Relaxed surfaces of TbNiZn (P-62m)

Miller indices refer to the conventional cell with roughly a = 7.0 Å, c = 3.8 Å. A slab's termination, or an adsorbate's site, needn't be the most stable one. Unless it was free, the lattice is the bulk crystal's, which may come from another functional.

A (11-21) slab (12 Ni, 12 Tb and 12 Zn atoms), relaxed in r2SCAN with the first 18 atoms held:
36
Lattice="7.925 0 0 -1.3304 7.8125 0 0 0 24.362" pbc="T T F"
Zn 3.224 3.82 10.241
Ni 4.84 5.734 10.295
Tb 1.268 1.502 10.749
Zn 6.309 0.332 10.96
Zn -0.731 6.276 10.96
Tb 6.108 3.377 11.344
Tb 2.304 6.588 11.344
Ni 3.962 1.565 11.571
Ni 0.877 4.169 11.571
Ni 0 0 12.846
Zn 4.979 5.899 12.791
Tb 3.023 3.581 13.3
Zn 2.354 0.542 13.511
Zn 0.139 2.411 13.511
Tb 5.389 0.854 13.894
Tb -0.062 5.456 13.894
Ni 5.717 3.644 14.121
Ni 2.632 6.248 14.121
Zn 1.433 1.698 7.855
Ni 2.994 3.546 7.898
Tb 6.102 7.229 8.32
Zn 5.358 4.099 8.48
Zn 3.141 5.97 8.48
Tb 4.347 1.27 8.835
Tb 0.522 4.499 8.835
Ni 7.019 2.055 8.951
Ni 0.848 7.264 8.951
Zn 0.132 0.156 15.401
Ni 1.801 2.133 15.353
Tb 4.796 5.682 15.773
Zn 4.14 2.599 16.007
Zn 1.867 4.518 16.007
Ni 5.703 0.603 16.434
Tb 7.242 2.905 16.372
Ni -0.363 5.724 16.434
Tb 1.648 7.627 16.372

A (11-21) slab (12 Ni, 12 Tb and 12 Zn atoms), relaxed in r2SCAN with the first 18 atoms held:
36
Lattice="7.925 0 0 -1.3304 7.8125 0 0 0 24.362" pbc="T T F"
Zn 1.433 1.698 6.605
Ni 2.994 3.546 6.648
Tb 6.102 7.229 7.07
Zn 5.358 4.099 7.23
Zn 3.141 5.97 7.23
Tb 4.347 1.27 7.585
Tb 0.522 4.499 7.585
Ni 7.019 2.055 7.701
Ni 0.848 7.264 7.701
Zn 3.224 3.82 8.991
Ni 4.84 5.734 9.045
Tb 1.268 1.502 9.499
Zn 6.309 0.332 9.71
Zn -0.731 6.276 9.71
Tb 6.108 3.377 10.094
Tb 2.304 6.588 10.094
Ni 3.962 1.565 10.321
Ni 0.877 4.169 10.321
Ni 0.014 0.017 11.558
Zn 4.985 5.906 11.56
Tb 3.055 3.619 12.032
Zn 2.359 0.547 12.26
Zn 0.143 2.417 12.26
Tb 5.399 0.852 12.612
Tb -0.066 5.465 12.612
Ni 5.761 3.658 13.003
Ni 2.639 6.293 13.003
Zn 0.147 0.174 14.115
Ni 1.827 2.165 14.09
Tb 4.817 5.707 14.573
Zn 4.166 2.613 14.751
Zn 1.877 4.545 14.751
Ni 5.71 0.621 15.157
Tb 7.292 2.902 15.157
Ni -0.346 5.733 15.157
Tb 1.637 7.675 15.157

A (11-21) slab (12 Ni, 12 Tb and 12 Zn atoms), relaxed in r2SCAN with the first 18 atoms held:
36
Lattice="7.925 0 0 -1.3304 7.8125 0 0 0 24.362" pbc="T T F"
Ni 5.703 0.603 6.678
Tb 7.242 2.905 6.74
Ni -0.363 5.724 6.678
Tb 1.648 7.627 6.74
Zn 4.14 2.599 7.105
Zn 1.867 4.518 7.105
Tb 4.796 5.682 7.339
Zn 0.132 0.156 7.711
Ni 1.801 2.133 7.759
Ni 5.717 3.644 8.991
Ni 2.632 6.248 8.991
Tb 5.389 0.854 9.218
Tb -0.062 5.456 9.218
Zn 2.354 0.542 9.601
Zn 0.139 2.411 9.601
Tb 3.023 3.581 9.812
Ni 0 0 10.266
Zn 4.979 5.899 10.321
Ni 3.976 1.585 11.604
Ni 0.895 4.185 11.604
Tb 6.119 3.369 11.766
Tb 2.294 6.598 11.766
Zn 6.306 0.36 12.155
Zn -0.704 6.277 12.155
Tb 1.252 1.483 12.318
Zn 3.212 3.805 12.783
Ni 4.892 5.795 12.886
Ni 7.03 2.073 14.156
Ni 0.863 7.278 14.156
Tb 4.36 1.283 14.288
Tb 0.533 4.513 14.288
Zn 5.369 4.113 14.622
Zn 3.153 5.983 14.622
Tb 6.133 7.265 14.807
Zn 1.455 1.724 15.228
Ni 3.01 3.566 15.159

A (11-21) slab with OH added as an adsorbate (1 H, 12 Ni, 1 O, 12 Tb and 12 Zn atoms), relaxed in r2SCAN with the first 18 atoms held:
38
Lattice="7.925 0 0 -1.3304 7.8125 0 0 0 24.362" pbc="T T F"
Zn 1.433 1.698 6.605
Ni 2.994 3.546 6.648
Tb 6.102 7.229 7.07
Zn 5.358 4.099 7.23
Zn 3.141 5.97 7.23
Tb 4.347 1.27 7.585
Tb 0.522 4.499 7.585
Ni 7.019 2.055 7.701
Ni 0.848 7.264 7.701
Zn 3.224 3.82 8.991
Ni 4.84 5.734 9.045
Tb 1.268 1.502 9.499
Zn 6.309 0.332 9.71
Zn -0.731 6.276 9.71
Tb 6.108 3.377 10.094
Tb 2.304 6.588 10.094
Ni 3.962 1.565 10.321
Ni 0.877 4.169 10.321
Ni 0.034 0.035 11.566
Zn 5.007 5.898 11.575
Tb 3.041 3.613 12.033
Zn 2.379 0.563 12.249
Zn 0.129 2.433 12.282
Tb 5.426 0.83 12.596
Tb -0.05 5.495 12.64
Ni 5.745 3.663 12.963
Ni 2.666 6.286 12.954
Ni 1.795 2.165 14.091
Zn 0.15 0.153 14.169
Zn 4.133 2.522 14.661
Zn 1.819 4.546 14.741
Tb 4.829 5.629 14.683
Ni 5.737 0.553 15.139
Tb 1.637 7.626 15.119
Tb 7.164 2.944 15.198
Ni -0.347 5.806 15.263
O 6.142 4.671 16.363
H 6.097 4.869 17.303

A (11-21) slab with OH added as an adsorbate (1 H, 12 Ni, 1 O, 12 Tb and 12 Zn atoms), relaxed in r2SCAN with the first 18 atoms held:
38
Lattice="7.925 0 0 -1.3304 7.8125 0 0 0 24.362" pbc="T T F"
Ni 5.703 0.603 6.678
Tb 7.242 2.905 6.74
Ni -0.363 5.724 6.678
Tb 1.648 7.627 6.74
Zn 4.14 2.599 7.105
Zn 1.867 4.518 7.105
Tb 4.796 5.682 7.339
Zn 0.132 0.156 7.711
Ni 1.801 2.133 7.759
Ni 5.717 3.644 8.991
Ni 2.632 6.248 8.991
Tb 5.389 0.854 9.218
Tb -0.062 5.456 9.218
Zn 2.354 0.542 9.601
Zn 0.139 2.411 9.601
Tb 3.023 3.581 9.812
Ni 0 0 10.266
Zn 4.979 5.899 10.321
Ni 3.956 1.588 11.61
Ni 0.879 4.199 11.634
Tb 6.123 3.367 11.778
Tb 2.293 6.6 11.756
Zn 6.307 0.345 12.166
Zn -0.697 6.254 12.191
Tb 1.226 1.475 12.312
Zn 3.166 3.791 12.782
Ni 4.892 5.776 12.856
Ni 0.897 7.302 14.044
Ni 7.004 2.097 14.137
Tb 4.36 1.26 14.288
Tb 0.437 4.536 14.523
Zn 5.29 4.059 14.561
Zn 3.142 5.948 14.571
Tb 6.155 7.172 14.887
Ni 2.97 3.542 15.149
Zn 1.416 1.71 15.184
O -0.905 5.508 16.111
H 6.748 5.047 16.909

A (11-21) slab with O2H added as an adsorbate (1 H, 12 Ni, 2 O, 12 Tb and 12 Zn atoms), relaxed in r2SCAN with the first 18 atoms held:
39
Lattice="7.925 0 0 -1.3304 7.8125 0 0 0 24.362" pbc="T T F"
Ni 5.703 0.603 6.678
Tb 7.242 2.905 6.74
Ni -0.363 5.724 6.678
Tb 1.648 7.627 6.74
Zn 4.14 2.599 7.105
Zn 1.867 4.518 7.105
Tb 4.796 5.682 7.339
Zn 0.132 0.156 7.711
Ni 1.801 2.133 7.759
Ni 5.717 3.644 8.991
Ni 2.632 6.248 8.991
Tb 5.389 0.854 9.218
Tb -0.062 5.456 9.218
Zn 2.354 0.542 9.601
Zn 0.139 2.411 9.601
Tb 3.023 3.581 9.812
Ni 0 0 10.266
Zn 4.979 5.899 10.321
Ni 0.894 4.15 11.575
Tb 6.118 3.337 11.723
Ni 4.012 1.561 11.762
Tb 2.293 6.609 11.789
Zn -0.725 6.279 12.138
Zn 6.272 0.341 12.226
Tb 1.251 1.456 12.303
Ni 4.863 5.699 12.789
Zn 3.164 3.774 12.893
Ni 6.954 2.086 14.03
Ni 0.846 7.288 14.068
Tb 0.526 4.521 14.229
Zn 5.326 4.002 14.48
Zn 3.1 5.905 14.709
Tb 5.998 7.166 14.882
Tb 4.356 1.095 14.969
Zn 1.278 1.689 15.133
Ni 2.941 3.529 15.288
O 4.114 7.278 15.799
O 3.685 2.371 16.643
H 4.053 2.788 17.425

A (11-21) slab with O2H added as an adsorbate (1 H, 12 Ni, 2 O, 12 Tb and 12 Zn atoms), relaxed in r2SCAN with the first 18 atoms held:
39
Lattice="7.925 0 0 -1.3304 7.8125 0 0 0 24.362" pbc="T T F"
Zn 1.433 1.698 6.605
Ni 2.994 3.546 6.648
Tb 6.102 7.229 7.07
Zn 5.358 4.099 7.23
Zn 3.141 5.97 7.23
Tb 4.347 1.27 7.585
Tb 0.522 4.499 7.585
Ni 7.019 2.055 7.701
Ni 0.848 7.264 7.701
Zn 3.224 3.82 8.991
Ni 4.84 5.734 9.045
Tb 1.268 1.502 9.499
Zn 6.309 0.332 9.71
Zn -0.731 6.276 9.71
Tb 6.108 3.377 10.094
Tb 2.304 6.588 10.094
Ni 3.962 1.565 10.321
Ni 0.877 4.169 10.321
Zn 5.011 5.937 11.546
Ni 0.046 0.058 11.6
Tb 3.099 3.688 12.003
Zn 2.398 0.597 12.279
Zn 0.181 2.455 12.314
Tb 5.434 0.849 12.625
Tb -0.062 5.485 12.6
Ni 2.641 6.365 13.031
Ni 5.844 3.636 13.071
Zn 0.051 0.045 14.137
Ni 1.939 2.294 14.052
Zn 4.229 2.604 14.626
Tb 4.764 5.671 14.578
Zn 1.835 4.623 14.711
Ni -0.385 5.596 15.116
Tb 1.455 7.708 15.32
Ni 5.525 0.508 15.353
O 1.098 1.257 15.536
Tb 7.388 2.692 15.513
O 6.216 1.482 16.936
H 6.478 0.878 17.635

A (11-21) slab with O2H added as an adsorbate (1 H, 12 Ni, 2 O, 12 Tb and 12 Zn atoms), relaxed in r2SCAN with the first 18 atoms held:
39
Lattice="7.925 0 0 -1.3304 7.8125 0 0 0 24.362" pbc="T T F"
Ni 5.703 0.603 6.678
Tb 7.242 2.905 6.74
Ni -0.363 5.724 6.678
Tb 1.648 7.627 6.74
Zn 4.14 2.599 7.105
Zn 1.867 4.518 7.105
Tb 4.796 5.682 7.339
Zn 0.132 0.156 7.711
Ni 1.801 2.133 7.759
Ni 5.717 3.644 8.991
Ni 2.632 6.248 8.991
Tb 5.389 0.854 9.218
Tb -0.062 5.456 9.218
Zn 2.354 0.542 9.601
Zn 0.139 2.411 9.601
Tb 3.023 3.581 9.812
Ni 0 0 10.266
Zn 4.979 5.899 10.321
Ni 3.971 1.586 11.612
Ni 0.898 4.18 11.612
Tb 6.113 3.378 11.756
Tb 2.294 6.595 11.759
Zn 6.312 0.354 12.169
Zn -0.708 6.283 12.17
Tb 1.244 1.475 12.362
Zn 3.203 3.793 12.787
Ni 4.896 5.783 12.851
Ni 6.959 2.123 14.053
Ni 0.913 7.22 14.079
Tb 4.325 1.269 14.278
Tb 0.522 4.479 14.29
Zn 5.331 4.111 14.609
Zn 3.163 5.923 14.579
Tb 6.129 7.273 14.988
Ni 2.973 3.514 15.165
Zn 1.427 1.669 15.34
H 6.866 1.661 16.699
O 0.463 0.445 16.753
O 6.947 0.724 16.978

A (11-21) slab with O2H added as an adsorbate (1 H, 12 Ni, 2 O, 12 Tb and 12 Zn atoms), relaxed in r2SCAN with the first 18 atoms held:
39
Lattice="7.925 0 0 -1.3304 7.8125 0 0 0 24.362" pbc="T T F"
Zn 1.433 1.698 6.605
Ni 2.994 3.546 6.648
Tb 6.102 7.229 7.07
Zn 5.358 4.099 7.23
Zn 3.141 5.97 7.23
Tb 4.347 1.27 7.585
Tb 0.522 4.499 7.585
Ni 7.019 2.055 7.701
Ni 0.848 7.264 7.701
Zn 3.224 3.82 8.991
Ni 4.84 5.734 9.045
Tb 1.268 1.502 9.499
Zn 6.309 0.332 9.71
Zn -0.731 6.276 9.71
Tb 6.108 3.377 10.094
Tb 2.304 6.588 10.094
Ni 3.962 1.565 10.321
Ni 0.877 4.169 10.321
Ni 0.027 0.025 11.558
Zn 4.976 5.914 11.578
Tb 3.051 3.621 12.04
Zn 0.146 2.432 12.248
Zn 2.366 0.537 12.297
Tb 5.417 0.864 12.597
Tb -0.08 5.481 12.593
Ni 5.742 3.681 12.971
Ni 2.658 6.275 13.014
Zn 0.186 0.179 14.147
Ni 1.814 2.157 14.099
Zn 4.157 2.572 14.729
Zn 1.833 4.516 14.671
Tb 4.785 5.728 14.671
Ni 5.799 0.707 15.136
Tb 7.262 2.906 15.127
Ni -0.428 5.74 15.115
Tb 1.73 7.568 15.343
O 3.734 6.503 16.741
O 2.298 6.435 17.15
H 4.117 7.095 17.404
